Relaxed structures from a DFT study of interstitial Ta in Si (Fd-3m)

They can include metastable forms, forms that only their symmetry keeps from distorting, and reference structures, such as a clean host or a free molecule. Many lattices were held, and may come from another functional. Learned potentials proposed many of the starting structures, and made any amorphous part.

A supercell with the defect (216 Si and 1 Ta atoms, charge +2, net moment 1 μB), relaxed in HSE06:
217
Lattice="16.3327 0 0 0 0 16.3327 0 -16.3327 0" pbc="T T T"
Si 6.122 -15.653 0.68
Si 0.709 -15.624 0.704
Si 3.412 -12.922 0.683
Si 8.818 -12.903 0.66
Si 14.318 -12.91 0.7
Si 0.687 -10.201 0.684
Si 6.117 -10.199 0.679
Si 11.569 -10.204 0.681
Si 3.402 -7.482 0.68
Si 8.843 -7.49 0.686
Si 14.292 -7.491 0.68
Si 0.69 -4.773 0.665
Si 6.125 -4.763 0.687
Si 11.553 -4.776 0.699
Si 8.857 -2.05 0.691
Si 14.414 -2.096 0.693
Si 3.407 -2.042 0.68
Si 11.515 -15.487 0.78
Si 4.765 -14.29 2.044
Si 2.045 -11.566 2.042
Si 7.468 -11.554 2.05
Si 12.929 -11.558 2.043
Si 4.758 -8.842 2.045
Si 10.205 -8.85 2.044
Si 15.653 -8.847 2.044
Si 2.041 -6.127 2.047
Si 7.483 -6.127 2.044
Si 12.93 -6.139 2.043
Si 4.76 -3.406 2.044
Si 2.055 -0.68 2.045
Si 7.476 -0.683 2.038
Si 15.662 -14.281 2.05
Si 10.095 -14.213 2.137
Si 15.691 -3.46 2.111
Si 10.201 -3.413 2.052
Si 12.899 -0.663 2.063
Si 3.41 -15.651 3.41
Si 8.809 -15.678 3.439
Si 14.3 -15.645 3.398
Si 0.689 -12.922 3.41
Si 6.12 -12.929 3.405
Si 11.583 -12.911 3.422
Si 3.403 -10.207 3.405
Si 8.844 -10.206 3.405
Si 14.293 -10.205 3.408
Si 0.679 -7.488 3.405
Si 6.122 -7.487 3.405
Si 11.564 -7.491 3.407
Si 3.402 -4.765 3.405
Si 8.84 -4.773 3.412
Si 14.267 -4.789 3.429
Si 11.557 -2.055 3.405
Si 0.694 -2.022 3.418
Si 6.124 -2.048 3.403
Si 2.045 -14.29 4.767
Si 7.465 -14.284 4.784
Si 12.928 -14.295 4.768
Si 4.762 -11.566 4.767
Si 10.199 -11.559 4.776
Si 15.653 -11.566 4.766
Si 2.042 -8.847 4.765
Si 7.482 -8.847 4.767
Si 12.929 -8.847 4.766
Si 4.762 -6.127 4.766
Si 10.206 -6.128 4.768
Si 15.656 -6.136 4.776
Si 2.044 -3.408 4.769
Si 7.484 -3.406 4.766
Si 12.929 -3.401 4.776
Si 4.768 -0.682 4.765
Si 10.209 -0.682 4.776
Si 15.648 -0.679 4.771
Si 6.114 -15.655 6.136
Si 11.569 -15.652 6.129
Si 0.682 -15.648 6.125
Si 3.403 -12.929 6.127
Si 8.844 -12.929 6.129
Si 14.294 -12.929 6.123
Si 0.682 -10.207 6.126
Si 6.124 -10.208 6.126
Si 11.57 -10.202 6.129
Si 3.403 -7.487 6.125
Si 8.845 -7.487 6.127
Si 14.289 -7.492 6.129
Si 0.68 -4.765 6.127
Si 6.123 -4.766 6.126
Si 11.564 -4.766 6.128
Si 3.405 -2.04 6.123
Si 8.845 -2.047 6.127
Si 14.292 -2.041 6.129
Si 4.758 -14.288 7.493
Si 10.205 -14.29 7.485
Si 15.654 -14.289 7.484
Si 2.043 -11.568 7.486
Si 7.483 -11.567 7.488
Si 12.931 -11.567 7.481
Si 4.763 -8.847 7.486
Si 10.204 -8.845 7.49
Si 15.654 -8.849 7.487
Si 2.042 -6.127 7.485
Si 7.484 -6.127 7.487
Si 12.928 -6.127 7.483
Si 4.761 -3.405 7.484
Si 10.205 -3.405 7.489
Si 15.653 -3.405 7.486
Si 2.045 -0.68 7.481
Si 7.484 -0.682 7.483
Si 12.93 -0.681 7.485
Si 8.84 -15.65 8.841
Si 14.293 -15.653 8.84
Si 0.68 -12.928 8.844
Si 6.123 -12.929 8.848
Si 11.566 -12.923 8.838
Si 3.404 -10.208 8.846
Si 8.845 -10.208 8.848
Si 14.29 -10.208 8.845
Si 0.682 -7.489 8.845
Si 6.125 -7.487 8.847
Si 11.57 -7.484 8.847
Si 3.404 -4.766 8.845
Si 8.845 -4.765 8.847
Si 14.293 -4.773 8.839
Si 0.69 -2.045 8.837
Si 6.121 -2.04 8.841
Si 11.57 -2.042 8.842
Si 3.402 -15.654 8.85
Si 2.043 -14.285 10.206
Si 7.485 -14.29 10.207
Si 12.932 -14.285 10.191
Si 4.764 -11.568 10.207
Si 10.209 -11.567 10.206
Si 15.657 -11.563 10.202
Si 2.043 -8.848 10.206
Si 7.484 -8.847 10.207
Si 12.929 -8.845 10.205
Si 4.764 -6.127 10.207
Si 10.201 -6.128 10.206
Si 15.653 -6.128 10.203
Si 2.046 -3.402 10.204
Si 7.474 -3.408 10.199
Si 12.931 -3.409 10.194
Si 4.77 -0.679 10.208
Si 10.206 -0.68 10.194
Si 15.663 -0.68 10.19
Si 11.55 -15.627 11.544
Si 14.325 -2.069 11.537
Si 8.822 -2.02 11.547
Si 0.691 -15.667 11.558
Si 6.128 -15.647 11.571
Si 3.404 -12.928 11.568
Si 8.843 -12.924 11.563
Si 14.274 -12.913 11.553
Si 0.681 -10.205 11.568
Si 6.124 -10.208 11.568
Si 11.566 -10.201 11.564
Si 3.405 -7.489 11.567
Si 8.845 -7.488 11.57
Si 14.294 -7.488 11.564
Si 0.693 -4.775 11.558
Si 6.122 -4.765 11.569
Si 11.582 -4.773 11.56
Si 3.413 -2.044 11.561
Si 12.917 -0.708 12.815
Si 4.764 -14.289 12.928
Si 10.205 -14.284 12.924
Si 15.686 -14.244 12.892
Si 2.045 -11.565 12.925
Si 7.486 -11.568 12.928
Si 12.932 -11.553 12.926
Si 4.761 -8.852 12.928
Si 10.206 -8.846 12.929
Si 15.654 -8.844 12.928
Si 2.047 -6.129 12.929
Si 7.47 -6.138 12.926
Si 12.929 -6.133 12.929
Si 10.116 -3.467 12.878
Si 4.765 -3.404 12.929
Si 15.666 -3.417 12.916
Si 2.059 -0.68 12.92
Si 7.482 -0.679 12.939
Si 11.565 -2.131 14.144
Si 14.361 -15.636 14.235
Si 3.409 -15.652 14.29
Si 8.868 -15.652 14.292
Si 0.694 -12.916 14.307
Si 6.128 -12.932 14.287
Si 11.554 -12.911 14.269
Si 3.404 -10.21 14.293
Si 8.843 -10.204 14.289
Si 14.293 -10.202 14.29
Si 0.686 -7.489 14.288
Si 6.119 -7.494 14.294
Si 11.57 -7.49 14.29
Si 3.412 -4.773 14.289
Si 8.816 -4.793 14.317
Si 14.309 -4.774 14.275
Si 0.713 -2.07 14.258
Si 6.122 -2.041 14.292
Si 12.917 -3.459 15.647
Si 2.058 -14.284 15.65
Si 7.482 -14.299 15.652
Si 12.898 -14.204 15.691
Si 4.77 -11.568 15.651
Si 10.208 -11.557 15.652
Si 15.658 -11.553 15.652
Si 2.046 -8.845 15.652
Si 7.484 -8.847 15.653
Si 12.93 -8.847 15.652
Si 4.769 -6.126 15.654
Si 10.207 -6.138 15.653
Si 15.654 -6.135 15.652
Si 2.057 -3.41 15.651
Si 7.477 -3.397 15.655
Si 4.765 -0.681 15.652
Si 10.223 -0.674 15.681
Ta 12.907 -0.669 15.659
Si 15.774 -0.696 15.659
